Relaxed structures from a DFT study of these cases:
- tetraisopropoxohafnium adsorbed on amorphous WO3 with 4.1 OH per nm² (a model of tungsten's native oxide)
- the reaction O-H* + Hf(OiPr)4 → O-Hf(OiPr)3* + iPrOH (Hf(OiPr)4 = tetraisopropoxohafnium) on amorphous WO3 with 4.1 OH per nm² (a model of tungsten's native oxide)
- the reaction Hf(OiPr)4 → Hf(OiPr)3* + OiPr* (Hf(OiPr)4 = tetraisopropoxohafnium) on amorphous WO3 with 4.1 OH per nm² (a model of tungsten's native oxide)

They can include metastable forms and reference structures, such as a clean host or a free molecule. Learned potentials proposed many of the starting structures, and made any amorphous part.

A slab (C12H34HfO79W24), relaxed in r2SCAN+rVV10 with the first 41 atoms held:
150
Lattice="13 0 0 -6.5 11.2583 0 0 0 35" pbc="T T F"
O 9.265 6.312 6
O 4.03 7.802 6.834
O 5.082 1.396 6.901
O 6.802 7.093 6.996
W 8.525 6.497 7.505
O 9.619 2.319 7.848
W 5.19 7.299 7.954
O -4.59 11.031 8.09
O 8.461 4.839 8.161
O -3.351 7.589 8.39
W 5.209 1.922 8.495
O -0.436 8.037 8.542
O 4.078 3.421 8.591
O 6.772 2.964 8.651
O 0 2.267 8.779
O 4.562 5.848 8.786
O 1.914 5.646 9.039
W 8.707 3.062 9.056
O 5.324 8.605 9.173
O 6.236 0.538 9.312
O -2.498 9.728 9.434
O 3.776 1.086 9.534
O 7.17 6.813 9.628
W -1.751 8.041 9.59
W 3.144 4.679 9.686
W -3.952 10.958 9.659
O -5.116 9.355 10.006
O -2.032 6.262 10.066
O 8.383 1.628 10.191
O 9.856 3.882 10.182
O 2.038 3.284 10.321
W 0.402 2.379 10.408
O 1.269 0.734 10.642
O -0.513 4.042 10.75
W 6.707 8.163 10.662
W 7.045 0.512 11.014
O 11.819 1.503 11.228
O 2.555 7.682 11.188
O 1.342 10.29 11.179
O 3.686 5.254 11.292
O -0.996 8.367 11.286
O 5.696 9.823 11.34
W -1.933 4.944 11.432
O 5.28 7.289 11.639
O 5.337 0.174 11.708
O -3.524 10.4 11.771
O 9.253 5.707 12.034
O 7.759 7.866 12.196
W 5.11 11.235 12.218
O -1.005 6.1 12.437
W 3.582 7.039 12.365
O 7.242 1.596 12.51
O 3.21 1.705 12.619
O 3.464 10.974 12.707
O 10.66 3.715 12.77
W 3.882 0.172 12.92
O 0.592 2.885 12.916
W -0.735 8.146 13.179
W 8.73 6.781 13.369
O -2.714 7.656 13.43
O 0.995 8.628 13.382
O 2.373 5.993 13.455
O 3.585 8.444 13.573
O -1.389 9.682 13.641
O 6.07 11.256 13.697
O 7.236 5.851 14.029
O 4.636 5.857 14.115
O 8.583 2.897 14.231
O 5.24 0.892 14.257
O 6.008 3.495 14.303
W 6.732 1.896 14.383
O 1.411 11.199 14.41
W 2.364 9.733 14.459
O -3.752 10.88 14.486
W 0.685 3.255 14.604
W 10.121 3.651 14.622
O 9.671 5.408 14.631
O 10.872 1.752 14.786
O 2.564 3.496 14.807
O -0.599 7.154 14.849
O -0.965 4.011 14.913
O 8.227 8.151 14.863
W 3.068 5.317 15.105
H -1.426 6.706 15.088
H 0.439 5.867 15.295
O 3.962 10.436 15.352
O 0.402 1.735 15.505
O 1.064 5.112 15.458
W 6.084 5.414 15.457
W -4.646 9.775 15.6
W 11.763 0.446 15.674
O 1.784 8.982 15.895
O 7.14 1.846 16.116
O 6.705 10.425 16.085
O 4.428 4.672 16.194
O 2.871 6.738 16.233
H 2.281 7.545 16.225
O 6.16 6.876 16.319
H 7.157 3.392 16.5
O 9.916 3.481 16.567
O 7.174 4.398 16.571
H 9.255 4.097 16.939
O -3.727 9.613 17.019
O 11.422 0.937 17.3
H 8.248 1.562 17.253
H 1.047 3.435 17.397
H 9.2 6.187 17.356
H 0.966 11.027 17.837
H -2.107 5.944 17.863
H 3.213 10.022 17.894
O 8.812 1.294 18.027
C -3.091 6.296 18.184
O -0.705 3.371 18.432
C 0.694 3.473 18.44
H -3.026 7.361 18.412
H 0.645 5.628 18.46
C 8.175 0.102 18.601
Hf 10.552 2.573 18.624
H 0.983 1.354 18.729
C 2.72 10.292 18.828
H 7.337 5.682 18.949
C 1.107 4.814 19.021
H 2.192 4.938 18.98
H 2.402 2.339 19.127
O 9.497 4.117 19.147
C 1.312 2.295 19.174
H 2.242 9.397 19.228
C 9.431 5.507 19.398
H 3.47 10.638 19.54
H 6.697 1.28 19.635
C 8.011 5.882 19.784
C 7.436 0.51 19.857
H 7.947 6.944 20.032
H 0.785 4.884 20.063
H 1.007 2.306 20.224
H -2.895 5.726 20.24
O 10.787 1.635 20.283
H 0.421 10.907 20.286
H 8.14 0.901 20.593
H 7.682 5.299 20.644
H 6.256 11.249 20.86
C 11.353 1.474 21.563
H 4.777 10.578 21.568
C 12.022 0.113 21.659
H -0.882 2.254 21.694
H 9.534 0.871 22.549
H 9.782 2.625 22.491
C 10.281 1.664 22.624
H 6.03 11.257 22.619
H 10.717 1.631 23.624

A slab (C12H34HfO79W24), relaxed in r2SCAN+rVV10 with the first 41 atoms held:
150
Lattice="13 0 0 -6.5 11.2583 0 0 0 35" pbc="T T F"
O 9.265 6.312 6
O 4.03 7.802 6.834
O 5.082 1.396 6.901
O 6.802 7.093 6.996
W 8.525 6.497 7.505
O 9.619 2.319 7.848
W 5.19 7.299 7.954
O -4.59 11.031 8.09
O 8.461 4.839 8.161
O -3.351 7.589 8.39
W 5.209 1.922 8.495
O -0.436 8.037 8.542
O 4.078 3.421 8.591
O 6.772 2.964 8.651
O 0 2.267 8.779
O 4.562 5.848 8.786
O 1.914 5.646 9.039
W 8.707 3.062 9.056
O 5.324 8.605 9.173
O 6.236 0.538 9.312
O -2.498 9.728 9.434
O 3.776 1.086 9.534
O 7.17 6.813 9.628
W -1.751 8.041 9.59
W 3.144 4.679 9.686
W -3.952 10.958 9.659
O -5.116 9.355 10.006
O -2.032 6.262 10.066
O 8.383 1.628 10.191
O 9.856 3.882 10.182
O 2.038 3.284 10.321
W 0.402 2.379 10.408
O 1.269 0.734 10.642
O -0.513 4.042 10.75
W 6.707 8.163 10.662
W 7.045 0.512 11.014
O 11.819 1.503 11.228
O 2.555 7.682 11.188
O 1.342 10.29 11.179
O 3.686 5.254 11.292
O -0.996 8.367 11.286
O 5.66 9.818 11.291
W -1.938 4.947 11.463
O 5.274 7.296 11.639
O 5.402 0.185 11.768
O -3.468 10.37 11.75
O 9.297 5.737 12.085
O 7.755 7.882 12.216
W 5.082 11.231 12.167
O -0.969 6.1 12.424
W 3.579 7.049 12.376
O 7.298 1.688 12.517
O 3.218 1.635 12.642
O 3.43 11.008 12.686
O 0.575 2.673 12.769
O 10.694 3.707 12.807
W 3.862 0.099 12.971
W -0.682 8.184 13.164
O -2.646 7.726 13.308
O 1.064 8.792 13.288
W 8.791 6.88 13.412
O 2.308 6.093 13.514
O 12.58 0 13.616
O 3.622 8.481 13.554
O -1.303 9.715 13.703
O 4.612 5.834 14.059
O 7.282 5.899 14.062
O 5.324 0.967 14.213
W 6.824 1.91 14.314
O 2.592 3.581 14.298
O 8.716 2.895 14.436
W 0.763 3.134 14.439
O 6.133 3.513 14.367
W 2.366 9.793 14.374
O 7.953 0.059 14.456
O -3.699 10.801 14.479
O 9.757 5.45 14.624
W 10.25 3.717 14.708
O -0.705 4.185 14.715
H -0.697 6.22 14.708
O -0.466 7.166 14.732
O 11.083 1.833 14.922
O -4.556 8.145 14.933
W 3.02 5.266 15.07
O 3.985 10.496 15.297
O 0.604 1.65 15.39
W 6.058 5.514 15.394
W 11.934 0.326 15.576
O 1.814 9.032 15.815
W -4.07 9.65 15.905
O 6.74 10.253 15.884
O 1.397 4.464 16.047
H 2.099 7.525 16.048
O 4.388 4.672 16.129
O 7.101 1.83 16.229
O 2.626 6.685 16.161
O 5.978 7.003 16.204
H 3.391 1.955 16.256
O -2.471 9.286 16.332
H 4.64 0.734 16.541
H 0.791 5.057 16.506
H 7.608 1.097 16.595
H 7.193 3.602 16.647
O 10.354 3.733 16.604
O 7.081 4.577 16.642
C 3.959 1.432 17.027
H 10.764 3.009 17.091
H 8.398 6.749 17.156
O -4.391 11.146 17.215
O 11.907 0.609 17.344
H 3.651 8.509 17.312
H 4.556 2.168 17.568
O -4.891 8.735 17.607
H -2.421 7.681 17.949
C 3.046 0.699 17.978
C 8.428 7.38 18.048
Hf 6.692 10.251 18.088
H 3.051 10.772 18.137
C 3.81 8.768 18.361
H 2.405 1.412 18.508
O 5.14 9.231 18.473
H -2.05 10.397 18.475
H 6.39 6.95 18.593
H 1.825 9.581 18.611
C -3.181 7.345 18.651
H 4.237 6.706 18.846
C 2.862 9.89 18.753
H -2.954 6.315 18.934
C 7.381 6.925 19.037
C -2.688 11.12 18.984
H 2.572 7.199 19.158
C 3.613 7.524 19.208
H 7.6 5.903 19.35
H -3.138 7.968 19.547
H 4.447 0.517 19.583
H -3.367 10.589 19.652
H 0.341 2.404 19.789
H 3.013 10.163 19.801
O -5.854 11.042 19.769
H 7.39 7.566 19.925
H 3.868 7.731 20.25
H 11.893 1.653 20.476
C -0.055 1.883 20.662
C 0.717 0.597 20.912
H 1.775 0.844 21.086
H 0.01 2.55 21.524
H 5.636 10.827 21.946
C -6.315 11.087 22.11
H -5.751 10.165 22.252
H 0.259 0.427 23.02

A slab (C12H34HfO79W24), relaxed in r2SCAN+rVV10 with the first 41 atoms held:
150
Lattice="13 0 0 -6.5 11.2583 0 0 0 35" pbc="T T F"
O 9.265 6.312 6
O 4.03 7.802 6.834
O 5.082 1.396 6.901
O 6.802 7.093 6.996
W 8.525 6.497 7.505
O 9.619 2.319 7.848
W 5.19 7.299 7.954
O -4.59 11.031 8.09
O 8.461 4.839 8.161
O -3.351 7.589 8.39
W 5.209 1.922 8.495
O -0.436 8.037 8.542
O 4.078 3.421 8.591
O 6.772 2.964 8.651
O 0 2.267 8.779
O 4.562 5.848 8.786
O 1.914 5.646 9.039
W 8.707 3.062 9.056
O 5.324 8.605 9.173
O 6.236 0.538 9.312
O -2.498 9.728 9.434
O 3.776 1.086 9.534
O 7.17 6.813 9.628
W -1.751 8.041 9.59
W 3.144 4.679 9.686
W -3.952 10.958 9.659
O -5.116 9.355 10.006
O -2.032 6.262 10.066
O 8.383 1.628 10.191
O 9.856 3.882 10.182
O 2.038 3.284 10.321
W 0.402 2.379 10.408
O 1.269 0.734 10.642
O -0.513 4.042 10.75
W 6.707 8.163 10.662
W 7.045 0.512 11.014
O 11.819 1.503 11.228
O 2.555 7.682 11.188
O 1.342 10.29 11.179
O 3.686 5.254 11.292
O -0.996 8.367 11.286
O 5.698 9.822 11.342
W -1.934 4.944 11.431
O 5.279 7.289 11.639
O 5.337 0.173 11.707
O -3.524 10.399 11.771
O 9.252 5.707 12.033
O 7.757 7.866 12.196
W 5.111 11.236 12.218
O -1.005 6.099 12.437
W 3.581 7.039 12.366
O 7.242 1.594 12.512
O 3.211 1.705 12.616
O 3.465 10.976 12.707
O 10.658 3.713 12.768
W 3.883 0.173 12.919
O 0.592 2.882 12.92
W -0.735 8.146 13.18
W 8.731 6.782 13.369
O -2.714 7.658 13.425
O 0.996 8.627 13.385
O 2.373 5.993 13.457
O 3.585 8.444 13.573
O -1.387 9.682 13.642
O 12.569 0.004 13.698
O 7.236 5.853 14.032
O 4.636 5.858 14.117
O 8.583 2.899 14.229
O 5.239 0.894 14.256
O 6.008 3.498 14.307
W 6.732 1.898 14.385
O 1.412 11.198 14.412
W 2.365 9.733 14.462
O -3.751 10.881 14.486
W 0.685 3.254 14.607
W 10.123 3.652 14.619
O 9.673 5.41 14.627
O 10.87 1.755 14.796
O 2.565 3.496 14.806
O -0.602 7.154 14.849
O -0.965 4.014 14.908
O 8.233 8.15 14.866
W 3.068 5.317 15.107
H -1.428 6.704 15.085
H 0.438 5.861 15.305
O 3.963 10.436 15.353
O 0.401 1.739 15.512
O 1.064 5.108 15.466
W 6.084 5.419 15.46
W -4.643 9.776 15.599
W 11.765 0.445 15.677
O 1.784 8.983 15.899
O 7.142 1.849 16.117
O 6.706 10.423 16.08
O 4.429 4.675 16.197
O 2.869 6.74 16.232
H 2.28 7.548 16.226
O 6.159 6.882 16.32
H 7.153 3.397 16.504
O 9.908 3.494 16.566
O 7.173 4.403 16.577
H 9.238 4.107 16.925
O -3.726 9.618 17.02
O 11.427 0.928 17.307
H 8.266 1.593 17.26
H 9.203 6.196 17.352
H 1.188 3.378 17.476
H -2.088 5.975 17.815
H 3.212 10.052 17.892
H 0.979 11.07 17.865
O 8.827 1.338 18.04
C -3.066 6.322 18.159
O -0.665 3.396 18.325
H 0.641 5.673 18.251
H -3.004 7.39 18.372
C 0.725 3.528 18.465
C 8.197 0.146 18.62
Hf 10.597 2.606 18.606
C 2.745 10.336 18.834
C 1.058 4.933 18.937
H 0.987 1.463 19.037
H 2.139 5.082 18.989
H 7.388 5.674 19.021
O 9.571 4.153 19.161
H 2.276 9.447 19.259
C 1.271 2.456 19.394
H 2.36 2.509 19.448
C 9.501 5.544 19.396
H 3.515 10.687 19.523
H 6.729 1.324 19.671
C 8.09 5.909 19.824
C 7.471 0.553 19.884
H 0.632 5.101 19.929
H 8.018 6.976 20.046
H -2.801 5.781 20.213
O 10.856 1.701 20.28
H 0.462 10.95 20.32
H 0.863 2.591 20.398
H 8.183 0.945 20.612
H 7.804 5.345 20.713
H 4.971 10.778 21.634
C 11.116 1.649 21.663
H -0.82 1.889 21.81
H 10.473 3.685 21.982
H 3.316 11.232 22.074
C 10.869 0.243 22.185
H 9.214 2.477 22.256
C 10.278 2.691 22.386
H 11.13 0.177 23.243
H 10.503 2.696 23.454

A slab (C12H34HfO79W24), relaxed in r2SCAN+rVV10 with the first 41 atoms held:
150
Lattice="13 0 0 -6.5 11.2583 0 0 0 35" pbc="T T F"
O 9.265 6.312 6
O 4.03 7.802 6.834
O 5.082 1.396 6.901
O 6.802 7.093 6.996
W 8.525 6.497 7.505
O 9.619 2.319 7.848
W 5.19 7.299 7.954
O -4.59 11.031 8.09
O 8.461 4.839 8.161
O -3.351 7.589 8.39
W 5.209 1.922 8.495
O -0.436 8.037 8.542
O 4.078 3.421 8.591
O 6.772 2.964 8.651
O 0 2.267 8.779
O 4.562 5.848 8.786
O 1.914 5.646 9.039
W 8.707 3.062 9.056
O 5.324 8.605 9.173
O 6.236 0.538 9.312
O -2.498 9.728 9.434
O 3.776 1.086 9.534
O 7.17 6.813 9.628
W -1.751 8.041 9.59
W 3.144 4.679 9.686
W -3.952 10.958 9.659
O -5.116 9.355 10.006
O -2.032 6.262 10.066
O 8.383 1.628 10.191
O 9.856 3.882 10.182
O 2.038 3.284 10.321
W 0.402 2.379 10.408
O 1.269 0.734 10.642
O -0.513 4.042 10.75
W 6.707 8.163 10.662
W 7.045 0.512 11.014
O 11.819 1.503 11.228
O 2.555 7.682 11.188
O 1.342 10.29 11.179
O 3.686 5.254 11.292
O -0.996 8.367 11.286
O 5.69 9.826 11.314
W -1.932 4.942 11.454
O 5.282 7.288 11.646
O 5.384 0.203 11.768
O -3.479 10.383 11.793
O 9.285 5.763 12.064
O 7.781 7.852 12.148
W 5.129 11.231 12.217
O -0.981 6.115 12.432
W 3.585 7.035 12.361
O 7.276 1.685 12.507
O 3.481 10.948 12.716
O 3.205 1.604 12.807
O 0.666 2.88 12.836
O 10.666 3.748 12.791
W 3.895 0.064 13.022
W -0.667 8.128 13.167
W 8.762 6.856 13.391
O 1.053 8.63 13.35
O 2.407 5.994 13.481
O -2.671 7.697 13.49
O 3.612 8.436 13.58
O -1.283 9.683 13.647
O 6.131 11.221 13.66
O 4.692 5.826 14.119
O 7.298 5.88 14.078
O 5.369 0.908 14.262
W 6.847 1.892 14.319
O 8.655 2.934 14.301
O 6.104 3.469 14.423
W 2.431 9.756 14.443
O 1.472 11.247 14.409
W 0.75 3.265 14.525
O 8.116 8.373 14.63
O -3.552 10.721 14.62
O 10.952 1.758 14.683
O 2.632 3.504 14.749
W 10.178 3.731 14.708
O 9.719 5.477 14.677
O -0.876 4.064 14.805
O -0.514 7.138 14.829
W 3.127 5.311 15.123
H -1.336 6.682 15.068
O 3.986 10.451 15.344
O 0.462 1.757 15.429
H 0.522 5.815 15.396
O 1.14 5.058 15.546
W 6.135 5.467 15.488
W 11.798 0.483 15.637
W -4.608 9.731 15.791
O 1.818 9.003 15.865
H 2.787 1.445 16.086
O 6.724 10.409 16.088
O 7.271 1.8 16.199
O 4.475 4.689 16.228
O 2.915 6.762 16.214
H 2.316 7.557 16.217
O 6.139 6.959 16.294
H 7.83 1.095 16.539
H 7.376 3.542 16.641
O 10.163 3.484 16.556
O 7.227 4.514 16.642
H 5.054 0.696 16.729
C 3.007 1.188 17.122
H 4.776 2.395 17.125
H 10.594 2.768 17.06
H -0.613 8.139 17.094
O -4.045 8.656 17.06
O 11.437 1.037 17.22
H -2.519 6.551 17.347
O -3.819 11.036 17.263
C 4.486 1.372 17.366
H -0.966 5.689 17.436
H 1.081 1.807 17.9
H 2.332 3.066 17.91
C -1.603 6.429 17.93
C 2.141 2 18.065
C -0.872 7.753 18.088
H 6.062 8.592 18.275
H 4.733 1.175 18.41
H 7.745 6.663 18.423
H 1.083 6.895 18.421
O -1.714 8.705 18.707
H -1.88 6.031 18.91
C 0.405 7.608 18.897
Hf -3.313 9.74 18.899
H 0.918 8.568 18.979
H 2.388 1.761 19.1
C 5.921 8.537 19.356
C 7.555 6.617 19.496
H 5.066 7.886 19.551
H 6.75 5.899 19.67
H 5.692 9.534 19.735
O -4.761 8.898 19.816
H 0.175 7.248 19.902
H 8.456 6.254 19.994
C 7.175 7.991 20.02
H 6.335 0.516 20.138
O -2.769 11.074 20.182
H 4.581 2.363 20.46
H -0.399 10.208 20.928
C 5.961 0.026 21.041
H 7.008 7.931 21.104
C 4.489 0.35 21.244
C 4.241 1.845 21.36
H 3.178 2.048 21.496
H 6.555 0.371 21.89
H 4.782 2.256 22.215
H -2.355 11.126 22.169

A slab (C12H34HfO79W24), relaxed in r2SCAN+rVV10 with the first 41 atoms held:
150
Lattice="13 0 0 -6.5 11.2583 0 0 0 35" pbc="T T F"
O 9.265 6.312 6
O 4.03 7.802 6.834
O 5.082 1.396 6.901
O 6.802 7.093 6.996
W 8.525 6.497 7.505
O 9.619 2.319 7.848
W 5.19 7.299 7.954
O -4.59 11.031 8.09
O 8.461 4.839 8.161
O -3.351 7.589 8.39
W 5.209 1.922 8.495
O -0.436 8.037 8.542
O 4.078 3.421 8.591
O 6.772 2.964 8.651
O 0 2.267 8.779
O 4.562 5.848 8.786
O 1.914 5.646 9.039
W 8.707 3.062 9.056
O 5.324 8.605 9.173
O 6.236 0.538 9.312
O -2.498 9.728 9.434
O 3.776 1.086 9.534
O 7.17 6.813 9.628
W -1.751 8.041 9.59
W 3.144 4.679 9.686
W -3.952 10.958 9.659
O -5.116 9.355 10.006
O -2.032 6.262 10.066
O 8.383 1.628 10.191
O 9.856 3.882 10.182
O 2.038 3.284 10.321
W 0.402 2.379 10.408
O 1.269 0.734 10.642
O -0.513 4.042 10.75
W 6.707 8.163 10.662
W 7.045 0.512 11.014
O 11.819 1.503 11.228
O 2.555 7.682 11.188
O 1.342 10.29 11.179
O 3.686 5.254 11.292
O -0.996 8.367 11.286
O 5.672 9.816 11.305
W -1.925 4.937 11.451
O 5.285 7.279 11.631
O -3.479 10.395 11.747
O 5.386 0.196 11.763
O 9.242 5.737 12.025
O 7.744 7.901 12.228
W 5.111 11.231 12.197
O -0.994 6.105 12.439
W 3.585 7.035 12.359
O 7.284 1.643 12.54
O 3.233 1.663 12.67
O 3.462 10.97 12.733
O 0.66 2.853 12.795
O 10.623 3.73 12.763
W 3.851 0.111 12.979
W -0.682 8.178 13.176
W 8.77 6.812 13.357
O -2.695 7.699 13.394
O 1.027 8.704 13.367
O 2.385 6.029 13.48
O 12.635 -0.001 13.611
O 3.621 8.454 13.557
O -1.36 9.703 13.662
O 7.279 5.87 14.045
O 4.679 5.81 14.077
O 5.304 0.914 14.255
W 6.81 1.863 14.34
O 8.65 2.88 14.374
O 6.112 3.463 14.388
W 2.488 9.802 14.44
O -3.815 10.808 14.447
O 7.974 0.006 14.489
W 0.746 3.297 14.473
O 9.716 5.449 14.631
O 11.004 1.79 14.68
O 2.632 3.52 14.658
W 10.185 3.695 14.696
O -0.868 4.122 14.725
O -0.562 7.176 14.824
H -1.358 6.648 14.992
O -4.672 8.166 14.978
W 3.129 5.301 15.101
O 4.061 10.47 15.32
O 0.484 1.833 15.435
W 6.122 5.444 15.447
H 0.535 5.807 15.442
W 11.885 0.507 15.63
O 1.153 5.05 15.553
O 1.934 8.979 15.846
W -4.449 9.713 15.808
O -6.109 10.588 15.985
O 7.122 1.798 16.242
O 4.475 4.64 16.18
O 2.947 6.732 16.226
O 6.073 6.942 16.239
H 2.388 7.559 16.184
H 7.594 1.059 16.641
O 10.237 3.522 16.554
O 7.21 4.52 16.632
O -2.867 9.744 16.635
H 7.323 3.544 16.656
H 10.636 2.782 17.048
H 2.653 2.293 17.065
O 11.478 1.037 17.212
H -0.022 9.582 17.164
H 6.089 8.948 17.546
O -4.881 9.198 17.75
H 4.997 1.902 17.902
C 2.329 2.581 18.068
H 2.006 10.58 18.133
H 1.284 2.292 18.196
H 2.409 3.667 18.162
H -0.027 7.387 18.263
H 1.634 8.007 18.284
C 0.107 9.546 18.253
H 7.183 6.865 18.429
C 6.807 8.992 18.365
H 7.105 0.371 18.51
C 0.623 8.174 18.655
C 1.061 10.652 18.68
O -1.15 9.761 18.849
Hf -3.059 9.91 18.792
H 6.542 11.103 18.759
C 4.677 2.219 18.898
O 3.003 0.496 19.004
H 4.85 3.294 18.984
C 3.208 1.892 19.097
C 6.824 7.657 19.085
C 6.486 10.151 19.285
H 5.806 7.407 19.391
H 5.289 1.704 19.641
H 0.639 8.096 19.745
H 5.47 10.036 19.668
H 1.281 10.577 19.749
H 7.458 7.709 19.969
H 2.897 2.201 20.104
H -5.828 10.172 20.135
O -3.51 8.96 20.406
H -1.565 7.255 20.988
H -3.969 7.367 21.582
C -3.355 8.279 21.626
C -1.901 7.879 21.817
H -1.271 8.77 21.849
H -4.907 9.43 22.589
H -1.771 7.322 22.747
C -3.865 9.155 22.759
H -3.271 10.07 22.817
H -3.796 8.633 23.716

A slab (C9H26HfO78W24), relaxed in r2SCAN+rVV10 with the first 41 atoms held:
138
Lattice="13 0 0 -6.5 11.2583 0 0 0 35" pbc="T T F"
O 9.265 6.312 6
O 4.03 7.802 6.834
O 5.082 1.396 6.901
O 6.802 7.093 6.996
W 8.525 6.497 7.505
O 9.619 2.319 7.848
W 5.19 7.299 7.954
O -4.59 11.031 8.09
O 8.461 4.839 8.161
O -3.351 7.589 8.39
W 5.209 1.922 8.495
O -0.436 8.037 8.542
O 4.078 3.421 8.591
O 6.772 2.964 8.651
O 0 2.267 8.779
O 4.562 5.848 8.786
O 1.914 5.646 9.039
W 8.707 3.062 9.056
O 5.324 8.605 9.173
O 6.236 0.538 9.312
O -2.498 9.728 9.434
O 3.776 1.086 9.534
O 7.17 6.813 9.628
W -1.751 8.041 9.59
W 3.144 4.679 9.686
W -3.952 10.958 9.659
O -5.116 9.355 10.006
O -2.032 6.262 10.066
O 8.383 1.628 10.191
O 9.856 3.882 10.182
O 2.038 3.284 10.321
W 0.402 2.379 10.408
O 1.269 0.734 10.642
O -0.513 4.042 10.75
W 6.707 8.163 10.662
W 7.045 0.512 11.014
O 11.819 1.503 11.228
O 2.555 7.682 11.188
O 1.342 10.29 11.179
O 3.686 5.254 11.292
O -0.996 8.367 11.286
O 5.681 9.841 11.304
W -1.935 4.927 11.457
O 5.271 7.3 11.64
O 5.367 0.184 11.733
O -3.506 10.401 11.776
O 9.231 5.742 12.012
O 7.741 7.883 12.2
W 5.121 11.234 12.219
O -1.007 6.111 12.445
W 3.578 7.035 12.365
O 7.254 1.635 12.527
O 3.243 1.697 12.628
O 3.472 10.949 12.708
O 0.634 2.818 12.848
O 10.616 3.749 12.765
W 3.884 0.155 12.941
W -0.731 8.147 13.173
W 8.746 6.79 13.363
O -2.713 7.684 13.42
O 0.999 8.665 13.377
O 2.355 6.003 13.467
O 3.578 8.437 13.58
O -1.382 9.689 13.642
O 6.132 11.18 13.671
O 7.236 5.865 14.02
O 4.636 5.845 14.088
O 5.296 0.907 14.238
W 6.784 1.893 14.348
O 6.058 3.479 14.309
O 8.626 2.867 14.361
W 2.367 9.747 14.437
O 1.44 11.247 14.438
W 0.71 3.248 14.527
O -3.723 10.908 14.513
O 10.964 1.736 14.598
O 9.67 5.457 14.637
O 2.588 3.502 14.707
W 10.145 3.696 14.738
O -0.914 4.069 14.768
O -0.59 7.163 14.839
O 8.202 8.197 14.843
H -1.399 6.668 15.04
W 3.072 5.307 15.097
O 3.982 10.443 15.319
W 6.082 5.465 15.437
H 0.472 5.788 15.423
O 0.438 1.767 15.478
W 11.767 0.469 15.588
O 1.096 5.037 15.554
W -4.655 9.8 15.607
O 1.813 9.007 15.886
O 6.713 10.479 16.113
O 7.05 1.841 16.208
O 4.432 4.668 16.17
O 2.874 6.743 16.211
H 2.288 7.548 16.211
O 6.111 6.935 16.282
O 10.186 3.459 16.527
H 7.14 3.468 16.563
O 7.138 4.463 16.574
H 7.673 1.412 16.89
O -3.744 9.594 17.025
O 11.333 1.056 17.169
H 8.717 6.103 17.664
H 3.407 9.973 17.911
H 1.012 10.59 17.897
O 8.6 1.049 18.058
H 0.475 2.506 18.183
Hf 9.985 2.443 18.324
H -2.691 6.131 18.446
C 9.235 6.23 18.616
C 1.68 11.056 18.631
C 2.883 10.159 18.849
H 6.703 5.183 18.959
H -3.96 7.239 18.986
O 9.056 3.895 19.131
C 0.653 2.416 19.258
H 2.57 9.197 19.259
H 12.602 0.556 19.423
H 1.646 1.986 19.401
C 8.753 5.187 19.613
H 3.579 10.622 19.556
H 6.58 0.752 19.718
O 11.309 2.123 19.682
H 0.639 3.415 19.7
C 7.415 0.078 19.91
C -0.414 1.546 19.901
C 7.263 5.293 19.888
H 7.026 6.265 20.324
H 0.524 10.409 20.333
H 8.074 0.543 20.648
H 6.948 4.514 20.583
H 9.301 5.314 20.557
C -0.201 1.382 21.395
H 0.759 0.902 21.595
H 12.008 0.77 21.828
H -0.213 2.358 21.884
